Relaxed structures from a DFT study of Ga on Si's site next to Sb on Si's site in SiGe (F-43m)

They can include metastable forms and reference structures, such as a clean host or a free molecule. Learned potentials proposed many of the starting structures, and made any amorphous part.

The perfect supercell (256 Ge and 256 Si atoms), relaxed in r2SCAN:
512
Lattice="0 0 22.1869 -22.1869 0 0 0 -22.1869 0" pbc="T T T"
Ge -16.64 -19.413 0
Ge -11.094 -19.413 0
Ge -5.547 -19.413 0
Ge 0 -19.413 0
Ge -19.414 -16.64 0
Ge -13.867 -16.64 0
Ge -8.32 -16.64 0
Ge -2.774 -16.64 0
Ge -16.64 -13.866 0
Ge -11.094 -13.866 0
Ge -5.547 -13.867 0
Ge 0 -13.867 0
Ge -19.414 -11.093 0
Ge -13.867 -11.093 0
Ge -8.32 -11.093 0
Ge -2.774 -11.093 0
Ge -16.641 -8.32 0
Ge -11.094 -8.32 0
Ge -5.547 -8.32 0
Ge 0 -8.32 0.001
Ge -19.414 -5.546 0
Ge -13.867 -5.546 0
Ge -8.32 -5.546 0
Ge -2.774 -5.546 0
Ge -16.64 -2.773 0
Ge -11.094 -2.773 0
Ge -5.547 -2.773 0
Ge 0 -2.773 0
Ge -19.414 0 0
Ge -13.867 0 0
Ge -8.32 0 0
Ge -2.774 0 0
Si -20.801 -20.8 1.386
Si -15.254 -20.8 1.386
Si -9.707 -20.8 1.386
Si -4.161 -20.8 1.386
Si -18.027 -18.027 1.386
Si -12.481 -18.027 1.386
Si -6.934 -18.027 1.386
Si -1.387 -18.027 1.386
Si -20.801 -15.254 1.386
Si -15.254 -15.253 1.386
Si -9.707 -15.253 1.386
Si -4.16 -15.254 1.386
Si -18.027 -12.48 1.386
Si -12.481 -12.48 1.386
Si -6.934 -12.48 1.386
Si -1.387 -12.48 1.387
Si -20.801 -9.707 1.387
Si -15.254 -9.707 1.386
Si -9.707 -9.707 1.386
Si -4.16 -9.707 1.387
Si -18.028 -6.933 1.387
Si -12.481 -6.933 1.386
Si -6.934 -6.933 1.386
Si -1.387 -6.933 1.387
Si -20.801 -4.16 1.387
Si -15.254 -4.16 1.387
Si -9.707 -4.16 1.386
Si -4.161 -4.16 1.387
Si -18.027 -1.387 1.387
Si -12.481 -1.387 1.387
Si -6.934 -1.387 1.386
Si -1.387 -1.387 1.386
Ge -19.414 -19.414 2.773
Ge -13.867 -19.413 2.773
Ge -8.32 -19.413 2.773
Ge -2.774 -19.413 2.773
Ge -16.64 -16.64 2.773
Ge -11.094 -16.64 2.773
Ge -5.547 -16.64 2.773
Ge 0 -16.64 2.773
Ge -19.414 -13.867 2.773
Ge -13.867 -13.867 2.773
Ge -8.321 -13.866 2.773
Ge -2.774 -13.867 2.773
Ge -16.64 -11.093 2.773
Ge -11.094 -11.093 2.773
Ge -5.547 -11.093 2.773
Ge 0 -11.094 2.774
Ge -19.414 -8.32 2.774
Ge -13.867 -8.32 2.773
Ge -8.32 -8.32 2.773
Ge -2.773 -8.32 2.774
Ge -16.64 -5.547 2.774
Ge -11.094 -5.546 2.773
Ge -5.547 -5.547 2.773
Ge 0 -5.547 2.774
Ge -19.414 -2.773 2.773
Ge -13.867 -2.773 2.774
Ge -8.32 -2.773 2.773
Ge -2.774 -2.773 2.774
Ge -16.64 0 2.773
Ge -11.094 0 2.773
Ge -5.547 0 2.773
Ge 0 0 2.773
Si -18.027 -20.8 4.16
Si -12.481 -20.8 4.16
Si -6.934 -20.8 4.159
Si -1.387 -20.8 4.159
Si -20.801 -18.027 4.16
Si -15.254 -18.027 4.16
Si -9.707 -18.027 4.16
Si -4.161 -18.027 4.159
Si -18.027 -15.254 4.16
Si -12.481 -15.253 4.16
Si -6.934 -15.253 4.159
Si -1.387 -15.254 4.16
Si -20.801 -12.48 4.16
Si -15.254 -12.48 4.16
Si -9.707 -12.48 4.16
Si -4.16 -12.48 4.16
Si -18.027 -9.707 4.16
Si -12.481 -9.707 4.16
Si -6.934 -9.707 4.16
Si -1.387 -9.707 4.16
Si -20.801 -6.934 4.16
Si -15.254 -6.933 4.16
Si -9.707 -6.933 4.16
Si -4.16 -6.933 4.16
Si -18.027 -4.16 4.16
Si -12.48 -4.16 4.16
Si -6.934 -4.16 4.16
Si -1.387 -4.16 4.16
Si -20.801 -1.387 4.16
Si -15.254 -1.387 4.16
Si -9.707 -1.387 4.16
Si -4.16 -1.387 4.16
Ge -16.64 -19.413 5.547
Ge -11.094 -19.413 5.547
Ge -5.547 -19.413 5.546
Ge 0 -19.414 5.546
Ge -19.414 -16.64 5.547
Ge -13.867 -16.64 5.547
Ge -8.32 -16.64 5.546
Ge -2.774 -16.64 5.546
Ge -16.64 -13.867 5.547
Ge -11.094 -13.866 5.546
Ge -5.547 -13.866 5.547
Ge 0 -13.867 5.547
Ge -19.414 -11.094 5.547
Ge -13.867 -11.093 5.546
Ge -8.32 -11.093 5.547
Ge -2.774 -11.093 5.547
Ge -16.64 -8.32 5.547
Ge -11.094 -8.32 5.547
Ge -5.547 -8.32 5.547
Ge 0 -8.32 5.547
Ge -19.414 -5.547 5.547
Ge -13.867 -5.546 5.547
Ge -8.32 -5.546 5.547
Ge -2.773 -5.546 5.547
Ge -16.64 -2.773 5.547
Ge -11.093 -2.773 5.547
Ge -5.547 -2.773 5.547
Ge 0 -2.773 5.547
Ge -19.413 0 5.546
Ge -13.867 0 5.547
Ge -8.32 0 5.547
Ge -2.773 0 5.546
Si -20.8 -20.801 6.933
Si -15.254 -20.8 6.933
Si -9.707 -20.8 6.933
Si -4.16 -20.8 6.933
Si -18.027 -18.027 6.933
Si -12.481 -18.027 6.933
Si -6.934 -18.027 6.933
Si -1.387 -18.027 6.933
Si -20.801 -15.254 6.933
Si -15.254 -15.254 6.933
Si -9.707 -15.253 6.933
Si -4.161 -15.253 6.933
Si -18.027 -12.481 6.933
Si -12.481 -12.48 6.933
Si -6.934 -12.48 6.933
Si -1.387 -12.48 6.933
Si -20.801 -9.707 6.934
Si -15.254 -9.707 6.933
Si -9.707 -9.707 6.933
Si -4.161 -9.707 6.934
Si -18.027 -6.934 6.933
Si -12.48 -6.933 6.933
Si -6.934 -6.933 6.933
Si -1.387 -6.934 6.933
Si -20.801 -4.16 6.933
Si -15.254 -4.16 6.933
Si -9.707 -4.16 6.933
Si -4.16 -4.16 6.933
Si -18.027 -1.387 6.933
Si -12.48 -1.386 6.933
Si -6.934 -1.386 6.933
Si -1.387 -1.387 6.933
Ge -19.414 -19.414 8.32
Ge -13.867 -19.413 8.32
Ge -8.32 -19.413 8.32
Ge -2.774 -19.413 8.32
Ge -16.64 -16.64 8.32
Ge -11.094 -16.64 8.32
Ge -5.547 -16.64 8.32
Ge 0 -16.64 8.32
Ge -19.414 -13.867 8.32
Ge -13.867 -13.867 8.32
Ge -8.32 -13.866 8.32
Ge -2.774 -13.867 8.32
Ge -16.64 -11.094 8.32
Ge -11.094 -11.093 8.32
Ge -5.547 -11.093 8.32
Ge 0 -11.094 8.32
Ge -19.414 -8.32 8.32
Ge -13.867 -8.32 8.32
Ge -8.32 -8.32 8.32
Ge -2.774 -8.32 8.321
Ge -16.64 -5.547 8.32
Ge -11.093 -5.546 8.32
Ge -5.546 -5.546 8.32
Ge 0 -5.547 8.32
Ge -19.413 -2.773 8.32
Ge -13.867 -2.773 8.32
Ge -8.32 -2.773 8.32
Ge -2.773 -2.773 8.32
Ge -16.64 0 8.32
Ge -11.093 0.001 8.32
Ge -5.547 0.001 8.32
Ge 0 0 8.32
Si -18.027 -20.8 9.706
Si -12.481 -20.8 9.706
Si -6.934 -20.8 9.706
Si -1.387 -20.8 9.706
Si -20.801 -18.027 9.706
Si -15.254 -18.027 9.707
Si -9.707 -18.027 9.706
Si -4.16 -18.027 9.706
Si -18.027 -15.254 9.707
Si -12.481 -15.253 9.707
Si -6.934 -15.253 9.706
Si -1.387 -15.253 9.706
Si -20.801 -12.48 9.707
Si -15.254 -12.48 9.707
Si -9.707 -12.48 9.706
Si -4.161 -12.48 9.707
Si -18.027 -9.707 9.707
Si -12.48 -9.707 9.707
Si -6.934 -9.706 9.707
Si -1.387 -9.707 9.707
Si -20.801 -6.934 9.707
Si -15.254 -6.934 9.707
Si -9.707 -6.933 9.707
Si -4.16 -6.933 9.707
Si -18.027 -4.16 9.707
Si -12.48 -4.16 9.707
Si -6.933 -4.16 9.707
Si -1.387 -4.16 9.707
Si -20.8 -1.387 9.706
Si -15.254 -1.387 9.707
Si -9.707 -1.387 9.707
Si -4.16 -1.386 9.706
Ge -16.64 -19.413 11.093
Ge -11.094 -19.413 11.093
Ge -5.547 -19.413 11.093
Ge 0 -19.413 11.093
Ge -19.414 -16.64 11.093
Ge -13.867 -16.64 11.093
Ge -8.32 -16.64 11.093
Ge -2.774 -16.64 11.093
Ge -16.641 -13.867 11.094
Ge -11.094 -13.866 11.093
Ge -5.547 -13.867 11.093
Ge 0 -13.867 11.094
Ge -19.414 -11.093 11.094
Ge -13.867 -11.093 11.093
Ge -8.32 -11.093 11.093
Ge -2.774 -11.093 11.094
Ge -16.64 -8.32 11.094
Ge -11.094 -8.32 11.093
Ge -5.547 -8.32 11.094
Ge 0 -8.32 11.094
Ge -19.414 -5.546 11.094
Ge -13.867 -5.547 11.093
Ge -8.32 -5.546 11.093
Ge -2.773 -5.546 11.094
Ge -16.64 -2.773 11.094
Ge -11.094 -2.773 11.094
Ge -5.547 -2.773 11.094
Ge 0 -2.773 11.093
Ge -19.414 0 11.093
Ge -13.867 0 11.093
Ge -8.32 0.001 11.093
Ge -2.773 0.001 11.093
Si -20.801 -20.8 12.48
Si -15.254 -20.8 12.48
Si -9.707 -20.8 12.48
Si -4.16 -20.8 12.479
Si -18.027 -18.027 12.48
Si -12.48 -18.027 12.48
Si -6.934 -18.027 12.48
Si -1.387 -18.027 12.48
Si -20.801 -15.253 12.48
Si -15.254 -15.253 12.48
Si -9.707 -15.253 12.48
Si -4.16 -15.253 12.48
Si -18.027 -12.48 12.48
Si -12.481 -12.48 12.48
Si -6.934 -12.48 12.48
Si -1.387 -12.48 12.48
Si -20.801 -9.707 12.48
Si -15.254 -9.707 12.48
Si -9.707 -9.707 12.48
Si -4.161 -9.707 12.48
Si -18.027 -6.933 12.48
Si -12.48 -6.933 12.48
Si -6.934 -6.933 12.48
Si -1.387 -6.933 12.48
Si -20.801 -4.16 12.48
Si -15.254 -4.16 12.48
Si -9.707 -4.16 12.48
Si -4.16 -4.16 12.48
Si -18.027 -1.386 12.48
Si -12.481 -1.387 12.48
Si -6.934 -1.386 12.48
Si -1.387 -1.386 12.48
Ge -19.414 -19.413 13.867
Ge -13.867 -19.413 13.867
Ge -8.32 -19.413 13.867
Ge -2.774 -19.413 13.866
Ge -16.641 -16.64 13.867
Ge -11.093 -16.64 13.867
Ge -5.547 -16.64 13.867
Ge 0 -16.64 13.867
Ge -19.414 -13.866 13.867
Ge -13.867 -13.867 13.867
Ge -8.32 -13.866 13.866
Ge -2.774 -13.866 13.867
Ge -16.64 -11.093 13.867
Ge -11.094 -11.093 13.867
Ge -5.547 -11.093 13.867
Ge 0 -11.093 13.867
Ge -19.414 -8.319 13.867
Ge -13.867 -8.319 13.867
Ge -8.32 -8.32 13.867
Ge -2.774 -8.32 13.867
Ge -16.64 -5.546 13.867
Ge -11.094 -5.546 13.867
Ge -5.547 -5.546 13.867
Ge 0 -5.546 13.867
Ge -19.414 -2.773 13.867
Ge -13.867 -2.773 13.867
Ge -8.32 -2.773 13.867
Ge -2.773 -2.773 13.867
Ge -16.64 0.001 13.867
Ge -11.094 0 13.867
Ge -5.547 0 13.867
Ge 0 0.001 13.866
Si -18.027 -20.8 15.253
Si -12.481 -20.8 15.253
Si -6.934 -20.8 15.253
Si -1.387 -20.8 15.253
Si -20.801 -18.026 15.253
Si -15.254 -18.027 15.253
Si -9.707 -18.027 15.253
Si -4.16 -18.027 15.253
Si -18.027 -15.253 15.253
Si -12.48 -15.253 15.253
Si -6.934 -15.253 15.253
Si -1.387 -15.253 15.253
Si -20.801 -12.48 15.254
Si -15.254 -12.48 15.253
Si -9.707 -12.48 15.253
Si -4.16 -12.48 15.253
Si -18.027 -9.706 15.253
Si -12.481 -9.706 15.253
Si -6.934 -9.707 15.253
Si -1.387 -9.706 15.254
Si -20.801 -6.933 15.254
Si -15.254 -6.933 15.253
Si -9.707 -6.933 15.253
Si -4.161 -6.933 15.254
Si -18.027 -4.16 15.253
Si -12.481 -4.16 15.253
Si -6.934 -4.16 15.253
Si -1.387 -4.16 15.253
Si -20.801 -1.386 15.253
Si -15.254 -1.386 15.253
Si -9.707 -1.387 15.253
Si -4.16 -1.386 15.253
Ge -16.64 -19.413 16.64
Ge -11.094 -19.413 16.64
Ge -5.547 -19.413 16.64
Ge 0 -19.413 16.64
Ge -19.414 -16.639 16.64
Ge -13.867 -16.64 16.64
Ge -8.32 -16.64 16.64
Ge -2.773 -16.64 16.64
Ge -16.64 -13.866 16.64
Ge -11.093 -13.866 16.64
Ge -5.547 -13.866 16.64
Ge 0 -13.866 16.64
Ge -19.414 -11.093 16.64
Ge -13.867 -11.093 16.64
Ge -8.32 -11.093 16.64
Ge -2.774 -11.093 16.641
Ge -16.64 -8.319 16.64
Ge -11.094 -8.319 16.64
Ge -5.547 -8.32 16.64
Ge 0 -8.32 16.641
Ge -19.414 -5.546 16.64
Ge -13.867 -5.546 16.64
Ge -8.321 -5.546 16.64
Ge -2.773 -5.546 16.64
Ge -16.641 -2.773 16.64
Ge -11.094 -2.773 16.64
Ge -5.547 -2.773 16.64
Ge 0 -2.773 16.64
Ge -19.414 0.001 16.64
Ge -13.867 0.001 16.64
Ge -8.32 0 16.64
Ge -2.773 0.001 16.64
Si -20.801 -20.8 18.026
Si -15.254 -20.8 18.027
Si -9.707 -20.8 18.027
Si -4.16 -20.8 18.026
Si -18.027 -18.027 18.026
Si -12.481 -18.027 18.027
Si -6.934 -18.027 18.026
Si -1.387 -18.027 18.026
Si -20.801 -15.253 18.027
Si -15.254 -15.253 18.027
Si -9.707 -15.254 18.026
Si -4.16 -15.253 18.026
Si -18.027 -12.48 18.027
Si -12.481 -12.48 18.026
Si -6.934 -12.48 18.026
Si -1.387 -12.48 18.027
Si -20.801 -9.707 18.027
Si -15.254 -9.707 18.027
Si -9.707 -9.707 18.027
Si -4.161 -9.707 18.027
Si -18.028 -6.933 18.027
Si -12.481 -6.933 18.027
Si -6.934 -6.933 18.027
Si -1.387 -6.933 18.027
Si -20.801 -4.16 18.027
Si -15.254 -4.16 18.027
Si -9.708 -4.16 18.027
Si -4.161 -4.16 18.027
Si -18.028 -1.386 18.027
Si -12.481 -1.386 18.027
Si -6.934 -1.387 18.027
Si -1.387 -1.386 18.026
Ge -19.414 -19.413 19.413
Ge -13.867 -19.413 19.414
Ge -8.32 -19.413 19.413
Ge -2.774 -19.413 19.413
Ge -16.64 -16.64 19.414
Ge -11.094 -16.64 19.413
Ge -5.547 -16.64 19.413
Ge 0 -16.64 19.413
Ge -19.414 -13.866 19.414
Ge -13.867 -13.866 19.413
Ge -8.32 -13.866 19.413
Ge -2.774 -13.867 19.414
Ge -16.641 -11.093 19.414
Ge -11.094 -11.093 19.413
Ge -5.547 -11.093 19.414
Ge 0 -11.093 19.414
Ge -19.414 -8.319 19.414
Ge -13.867 -8.32 19.414
Ge -8.321 -8.32 19.414
Ge -2.774 -8.32 19.414
Ge -16.641 -5.546 19.414
Ge -11.094 -5.546 19.414
Ge -5.547 -5.547 19.414
Ge 0 -5.546 19.414
Ge -19.414 -2.773 19.414
Ge -13.867 -2.773 19.414
Ge -8.321 -2.773 19.414
Ge -2.774 -2.773 19.414
Ge -16.64 0 19.414
Ge -11.094 0 19.414
Ge -5.547 0 19.413
Ge 0 0.001 19.413
Si -18.027 -20.8 20.8
Si -12.481 -20.8 20.8
Si -6.934 -20.8 20.8
Si -1.387 -20.8 20.8
Si -20.801 -18.027 20.8
Si -15.254 -18.027 20.8
Si -9.707 -18.027 20.8
Si -4.161 -18.027 20.8
Si -18.027 -15.253 20.8
Si -12.481 -15.253 20.8
Si -6.934 -15.253 20.8
Si -1.387 -15.253 20.8
Si -20.801 -12.48 20.8
Si -15.254 -12.48 20.8
Si -9.707 -12.48 20.8
Si -4.16 -12.48 20.8
Si -18.028 -9.707 20.8
Si -12.481 -9.707 20.8
Si -6.934 -9.707 20.8
Si -1.387 -9.707 20.801
Si -20.801 -6.933 20.8
Si -15.254 -6.933 20.8
Si -9.708 -6.933 20.8
Si -4.161 -6.933 20.8
Si -18.028 -4.16 20.8
Si -12.481 -4.16 20.8
Si -6.934 -4.16 20.8
Si -1.387 -4.16 20.8
Si -20.801 -1.386 20.8
Si -15.254 -1.386 20.8
Si -9.707 -1.387 20.8
Si -4.161 -1.387 20.8
